Relaxed structures from a DFT study of these cases:
- Hf(NO3)4 adsorbed on a full inhibitor layer of butanethiol (bound by BuSH → C4H9S* + ½ H2; 6.1 per nm²) on bare Cu(111)
- the reaction Hf(NO3)4 → HfN4O12* (with its ring open) at a full inhibitor layer of butanethiol (bound by BuSH → C4H9S* + ½ H2; 6.1 per nm²) on bare Cu(111)
- the reaction [C4H9S]* + Hf(NO3)4 → NO3* + [C4H9S]Hf(NO3)3 at a full inhibitor layer of butanethiol (bound by BuSH → C4H9S* + ½ H2; 6.1 per nm²) on bare Cu(111)
- Hf(NO3)4 adsorbed on a full inhibitor layer of butanethiol (bound by BuSH → C4H9S* + ½ H2; 6.1 per nm²), less one molecule per cell, on bare Cu(111)
- the reaction Hf(NO3)4 → HfN4O12* (with its ring open) at a full inhibitor layer of butanethiol (bound by BuSH → C4H9S* + ½ H2; 6.1 per nm²), less one molecule per cell, on bare Cu(111)
- the reaction [C4H9S]* + Hf(NO3)4 → NO3* + [C4H9S]Hf(NO3)3 at a full inhibitor layer of butanethiol (bound by BuSH → C4H9S* + ½ H2; 6.1 per nm²), less one molecule per cell, on bare Cu(111)

They can include metastable forms and reference structures, such as a clean host or a free molecule. Learned potentials proposed many of the starting structures, and made any amorphous part.

A slab (C32Cu108H72HfN4O12S8), relaxed in r2SCAN+rVV10 with the first 54 atoms held:
237
Lattice="13.0813 0 0 -6.5407 11.3288 0 0 0 30" pbc="T T F"
Cu 2.907 0 6
Cu 7.267 0 6
Cu 11.628 0 6
Cu 0.727 1.259 6
Cu 5.087 1.259 6
Cu 9.448 1.259 6
Cu -1.454 2.518 6
Cu 2.907 2.518 6
Cu 7.267 2.518 6
Cu 0.727 3.776 6
Cu 5.087 3.776 6
Cu 9.448 3.776 6
Cu -1.454 5.035 6
Cu 2.907 5.035 6
Cu 7.267 5.035 6
Cu -3.634 6.294 6
Cu 0.727 6.294 6
Cu 5.087 6.294 6
Cu -1.454 7.553 6
Cu 2.907 7.553 6
Cu 7.267 7.553 6
Cu -3.634 8.811 6
Cu 0.727 8.811 6
Cu 5.087 8.811 6
Cu -5.814 10.07 6
Cu -1.453 10.07 6
Cu 2.907 10.07 6
Cu 1.454 0 8.056
Cu 5.814 0 8.056
Cu 10.174 0 8.056
Cu -0.727 1.259 8.056
Cu 3.634 1.259 8.056
Cu 7.994 1.259 8.056
Cu 1.454 2.518 8.056
Cu 5.814 2.518 8.056
Cu 10.174 2.518 8.056
Cu -0.727 3.776 8.056
Cu 3.634 3.776 8.056
Cu 7.994 3.776 8.056
Cu -2.907 5.035 8.056
Cu 1.454 5.035 8.056
Cu 5.814 5.035 8.056
Cu -0.727 6.294 8.056
Cu 3.634 6.294 8.056
Cu 7.994 6.294 8.056
Cu -2.907 7.553 8.056
Cu 1.454 7.553 8.056
Cu 5.814 7.553 8.056
Cu -5.087 8.811 8.056
Cu -0.727 8.811 8.056
Cu 3.634 8.811 8.056
Cu -2.907 10.07 8.056
Cu 1.454 10.07 8.056
Cu 5.814 10.07 8.056
Cu 10.909 1.239 10.1
Cu 2.198 1.25 10.111
Cu 6.538 1.27 10.125
Cu 0.001 2.516 10.063
Cu 4.357 2.524 10.099
Cu 8.703 2.509 10.104
Cu 6.539 3.73 10.127
Cu 2.183 3.764 10.137
Cu 10.893 3.769 10.086
Cu 0.001 5.05 10.114
Cu 4.337 5.017 10.109
Cu 8.702 5.03 10.094
Cu -2.191 6.303 10.091
Cu 2.177 6.3 10.118
Cu 6.535 6.273 10.09
Cu 0.002 7.528 10.109
Cu 4.337 7.544 10.13
Cu 8.722 7.53 10.099
Cu -2.187 8.808 10.14
Cu 6.529 8.799 10.124
Cu -4.362 10.064 10.1
Cu -0.003 10.059 10.088
Cu 4.362 10.06 10.108
Cu -2.168 11.308 10.095
Cu 2.182 11.305 10.083
Cu 6.546 11.295 10.095
Cu 2.174 8.787 10.156
Cu 0.779 1.249 12.065
Cu 5.101 1.301 12.112
Cu 9.518 1.275 12.093
Cu -1.468 2.567 12.093
Cu 9.426 3.748 12.095
Cu 0.695 3.783 12.096
Cu 7.261 4.999 12.132
Cu -1.406 5.068 12.108
Cu 5.091 6.275 12.113
Cu 7.25 7.444 12.117
Cu -3.619 8.775 12.147
Cu 0.711 8.831 12.149
Cu 2.859 10.123 12.139
Cu -3.628 11.264 12.13
Cu 0.676 11.327 12.085
Cu 2.908 2.568 12.205
Cu 5.037 3.816 12.163
Cu 2.908 5.059 12.184
Cu 0.744 6.32 12.215
Cu 9.442 6.285 12.166
Cu -1.443 7.514 12.151
Cu 5.125 8.762 12.18
Cu -5.801 10.084 12.173
Cu -1.462 10.13 12.182
Cu 5.097 11.242 12.155
Cu 2.905 7.526 12.282
Cu 7.314 2.48 12.379
O 2.132 6.193 13.722
S -0.607 1.253 13.801
S 8.339 0.971 13.932
S 3.743 1.11 13.885
S -2.777 5.038 13.865
S 7.985 8.769 13.875
S -0.74 8.862 13.932
S 3.786 9.215 13.921
S 6.447 3.977 13.968
N 0.634 3.895 14.081
O 1.823 3.546 14.508
O 0.185 4.868 14.768
H 4.432 11.225 14.949
H 5.684 0.405 15.129
O 4.363 5.756 15.114
H 6.825 6.071 15.087
H 1.321 1.481 15.206
H 8.763 2.982 15.185
H 8.202 4.978 15.222
H 0.929 10.065 15.172
C 7.12 5.053 15.322
H -1.584 6.578 15.255
H 1.166 8.32 15.289
H -3.165 8.927 15.315
C 4.467 10.211 15.33
H -4.137 10.399 15.31
C 0.357 0.999 15.366
C 4.862 1.083 15.368
C 8.911 1.927 15.409
H 5.248 2.104 15.414
C -2.528 6.052 15.394
H -3.344 6.776 15.396
C 0.424 9.114 15.362
C -4.184 9.314 15.391
H 5.508 9.895 15.381
H -6.036 11.251 15.442
H 9.988 1.747 15.468
Hf 2.218 5.388 15.572
N 4.397 6.916 15.655
O 5.417 7.548 15.747
O 3.272 7.336 16.062
H -0.577 2.619 16.42
O 3.334 3.64 16.536
C 4.122 0.699 16.633
C -0.364 1.558 16.575
H 7.147 1.818 16.612
H 5.56 4.429 16.639
H 8.105 7.748 16.616
C -4.904 8.839 16.636
H 7.145 9.198 16.627
H 2.898 9.471 16.638
H -2.692 10.975 16.585
H 8.133 0.394 16.69
H 11.755 1.054 16.703
H 3.196 1.271 16.701
C 8.182 1.484 16.66
H -1.679 4.533 16.661
C 6.63 4.606 16.69
H 9.653 4.567 16.658
C -2.542 5.207 16.652
C -0.334 9.096 16.676
H -1.077 9.895 16.675
C 3.768 10.118 16.686
H -0.887 8.159 16.757
H 7.088 3.653 16.948
O 0.865 6.455 16.92
H 3.397 11.115 16.923
O 0.929 4.342 17.278
H 6.444 6.56 17.588
H 1.398 1.944 17.743
N 3.477 4.187 17.692
O 3.276 5.441 17.687
N 0.642 5.479 17.749
H 4.996 8.658 17.702
C 0.469 1.379 17.842
C 6.954 5.616 17.79
H 8.023 5.832 17.751
H -3.363 6.824 17.791
H 1.392 8.515 17.816
C 4.668 9.688 17.842
H 5.573 10.305 17.83
H 0.752 0.325 17.937
H 5.861 0.335 17.855
C 4.957 0.949 17.886
H 9.901 1.677 17.943
H 5.292 1.989 17.88
C 8.856 2.006 17.928
H 8.901 3.098 17.893
C -2.557 6.094 17.895
H -1.64 6.679 17.938
H -3.166 9.004 17.908
C 0.584 9.243 17.889
C -4.221 9.304 17.918
H 1.054 10.229 17.872
H -4.22 10.394 17.937
O 3.756 3.567 18.681
O 0.234 5.667 18.859
H -0.545 2.877 19.025
C -0.27 1.823 19.094
C 4.198 0.679 19.178
H 3.267 1.245 19.21
H 11.897 1.24 19.241
C 8.161 1.577 19.214
H 9.358 4.857 19.249
C 6.588 5.132 19.186
C -2.737 5.323 19.196
H 8.225 7.694 19.235
C -4.897 8.783 19.178
C -0.143 9.052 19.212
H 7.131 9.074 19.206
C 3.985 9.828 19.196
H 8.107 0.49 19.298
H 7.141 1.958 19.258
H -1.989 4.537 19.297
H 5.511 5.02 19.302
H -0.561 8.047 19.288
H 3.119 9.167 19.272
H -0.953 9.77 19.332
H -2.589 10.952 19.289
H 7.049 4.166 19.406
H 3.641 10.851 19.363
H 6.929 5.84 19.945
H 4.792 0.973 20.046
H 0.35 1.7 19.984
H 4.668 9.574 20.009
H 8.697 1.952 20.088
H -2.635 5.986 20.057
H -4.415 9.181 20.073
H 0.542 9.183 20.054

A slab (C28Cu108H63NO3S7), relaxed in r2SCAN+rVV10 with the first 54 atoms held:
210
Lattice="13.0813 0 0 -6.5407 11.3288 0 0 0 30" pbc="T T F"
Cu 2.907 0 6
Cu 7.267 0 6
Cu 11.628 0 6
Cu 0.727 1.259 6
Cu 5.087 1.259 6
Cu 9.448 1.259 6
Cu -1.454 2.518 6
Cu 2.907 2.518 6
Cu 7.267 2.518 6
Cu 0.727 3.776 6
Cu 5.087 3.776 6
Cu 9.448 3.776 6
Cu -1.454 5.035 6
Cu 2.907 5.035 6
Cu 7.267 5.035 6
Cu -3.634 6.294 6
Cu 0.727 6.294 6
Cu 5.087 6.294 6
Cu -1.454 7.553 6
Cu 2.907 7.553 6
Cu 7.267 7.553 6
Cu -3.634 8.811 6
Cu 0.727 8.811 6
Cu 5.087 8.811 6
Cu -5.814 10.07 6
Cu -1.453 10.07 6
Cu 2.907 10.07 6
Cu 1.454 0 8.056
Cu 5.814 0 8.056
Cu 10.174 0 8.056
Cu -0.727 1.259 8.056
Cu 3.634 1.259 8.056
Cu 7.994 1.259 8.056
Cu 1.454 2.518 8.056
Cu 5.814 2.518 8.056
Cu 10.174 2.518 8.056
Cu -0.727 3.776 8.056
Cu 3.634 3.776 8.056
Cu 7.994 3.776 8.056
Cu -2.907 5.035 8.056
Cu 1.454 5.035 8.056
Cu 5.814 5.035 8.056
Cu -0.727 6.294 8.056
Cu 3.634 6.294 8.056
Cu 7.994 6.294 8.056
Cu -2.907 7.553 8.056
Cu 1.454 7.553 8.056
Cu 5.814 7.553 8.056
Cu -5.087 8.811 8.056
Cu -0.727 8.811 8.056
Cu 3.634 8.811 8.056
Cu -2.907 10.07 8.056
Cu 1.454 10.07 8.056
Cu 5.814 10.07 8.056
Cu 2.147 1.244 10.093
Cu 6.544 1.24 10.111
Cu 10.878 1.245 10.141
Cu -0.006 2.517 10.105
Cu 4.365 2.511 10.089
Cu 8.712 2.515 10.099
Cu 10.892 3.748 10.096
Cu 2.17 3.768 10.123
Cu 6.532 3.755 10.101
Cu -0.023 4.998 10.122
Cu 4.348 5.016 10.147
Cu 8.707 5.023 10.127
Cu -2.189 6.279 10.078
Cu 2.196 6.271 10.111
Cu 6.538 6.293 10.093
Cu -0.009 7.544 10.066
Cu 4.363 7.532 10.092
Cu 8.718 7.533 10.1
Cu -2.198 8.799 10.126
Cu 2.171 8.792 10.122
Cu 6.523 8.803 10.145
Cu -4.373 10.06 10.077
Cu -0.003 10.057 10.12
Cu 4.357 10.069 10.093
Cu -2.173 11.289 10.102
Cu 2.173 11.297 10.107
Cu 6.532 11.31 10.1
Cu 0.711 6.287 12.047
Cu 2.917 0.022 12.097
Cu 5.071 1.222 12.105
Cu 0.748 1.272 12.144
Cu -1.443 2.548 12.149
Cu 2.917 2.467 12.092
Cu 7.267 2.552 12.147
Cu 9.461 3.711 12.145
Cu -1.456 5.034 12.148
Cu 7.286 5.025 12.127
Cu -3.627 6.348 12.144
Cu 5.099 6.338 12.134
Cu -1.463 7.502 12.095
Cu 2.905 7.457 12.143
Cu -3.641 8.842 12.143
Cu 0.764 8.77 12.143
Cu 2.922 10.106 12.147
Cu 9.415 1.246 12.162
Cu 5.059 3.655 12.179
Cu 0.75 3.794 12.199
Cu 2.907 4.992 12.219
Cu 7.271 7.507 12.158
Cu 5.071 8.804 12.154
Cu -5.797 10.126 12.157
Cu -1.486 10.102 12.212
Cu 0.723 11.26 12.171
Cu 5.092 11.273 12.155
S 5.797 5.016 13.845
S 12.303 1.192 13.911
S 10.072 5.032 13.9
S -0.66 8.823 13.892
S 3.45 8.752 13.911
S 7.944 8.801 13.926
S 7.771 1.264 13.954
O 0.89 3.902 14.239
O 2.666 5.194 14.262
N 1.724 4.621 14.885
H 0.945 0.013 15.106
H 1.236 1.774 15.095
H 9.742 2.02 15.136
H 5.279 7.755 15.121
H 9.574 0.259 15.201
H -1.172 4.162 15.194
H 7.561 4.191 15.244
H -1.215 5.931 15.233
H -3.278 7.896 15.172
H 5.309 9.526 15.228
H -3.292 9.669 15.218
H 1.026 9.884 15.235
C 0.489 0.996 15.252
C 9.035 1.205 15.31
C -1.823 5.026 15.324
C 4.668 8.643 15.3
C -3.912 8.775 15.322
C 6.84 5.003 15.365
H 7.389 5.95 15.355
C 0.01 9.551 15.456
H -0.611 10.425 15.667
O 1.602 4.749 16.098
H 0.652 7.705 16.348
C -0.189 1.133 16.601
H -0.778 2.057 16.61
H 5.502 3.859 16.593
C 5.991 4.84 16.611
C -2.585 4.978 16.633
H 5.184 5.582 16.615
H -1.034 8.106 16.649
C -0.027 8.534 16.58
C 3.936 8.578 16.627
C -4.65 8.738 16.645
H 12.179 0.31 16.737
C 8.354 1.322 16.662
H 7.826 2.281 16.722
H 9.863 4.082 16.652
H -3.269 5.834 16.701
H 3.313 7.676 16.659
H 7.808 7.838 16.689
H 3.254 9.434 16.701
H -5.342 9.586 16.701
H 7.587 0.546 16.757
H 9.871 0.246 17.746
H 1.468 0.296 17.7
H 10.111 1.979 17.728
H 1.44 2.05 17.65
H 5.571 7.732 17.745
H 5.54 9.483 17.739
C 0.804 1.166 17.758
C 9.341 1.204 17.82
H -0.966 4.113 17.757
H 7.663 4.263 17.847
C -1.642 4.972 17.832
H -0.996 5.854 17.784
H -3.033 7.91 17.803
C 4.899 8.596 17.811
C -3.711 8.77 17.848
H -3.077 9.663 17.789
C 6.836 4.982 17.876
H 7.308 5.972 17.882
C 0.346 9.16 17.921
H 1.352 9.589 17.853
H -0.33 9.999 18.127
H 0.934 7.299 18.865
C 0.097 1.188 19.108
C 6.026 4.79 19.149
C 0.291 8.16 19.068
H 12.558 0.297 19.242
C 8.656 1.309 19.175
H -0.56 2.059 19.19
H 5.589 3.789 19.185
H 10.073 4.041 19.239
C -2.393 4.941 19.156
H 5.205 5.509 19.202
H -3.061 5.803 19.249
H -0.726 7.787 19.212
C 4.182 8.59 19.153
C -4.471 8.759 19.168
H -5.134 9.625 19.244
H 7.92 0.511 19.303
H 8.127 2.261 19.274
H 3.557 7.7 19.262
H 7.991 7.862 19.256
H 3.529 9.462 19.253
H 0.809 1.229 19.935
H 9.375 1.239 19.995
H 6.645 4.917 20.04
H -1.708 4.956 20.006
H 0.618 8.61 20.008
H 4.89 8.606 19.985
H -3.792 8.781 20.022

A molecule (C4H9HfN3O9S), relaxed in r2SCAN+rVV10:
27
C4H9HfN3O9S
C 2.627 -1.822 1.857
C 2.225 -1.562 0.412
C 0.756 -1.871 0.163
C 0.291 -1.632 -1.263
S 0.474 0.116 -1.832
H 2.043 -1.2 2.539
H 2.458 -2.865 2.132
H 3.681 -1.6 2.024
H 2.84 -2.167 -0.265
H 2.422 -0.518 0.155
H 0.565 -2.929 0.385
H 0.134 -1.298 0.855
H -0.753 -1.91 -1.395
H 0.89 -2.208 -1.971
Hf -1.076 1.522 -0.688
O 0.099 3.103 0.183
N 0.42 2.45 1.269
O 1.109 2.903 2.12
O -0.092 1.272 1.292
O -1.288 3.105 -2.126
N -2.325 2.589 -2.737
O -2.837 3.09 -3.68
O -2.705 1.489 -2.194
O -2.198 -0.224 0.014
N -3.038 0.46 0.726
O -3.915 -0.025 1.358
O -2.807 1.732 0.669
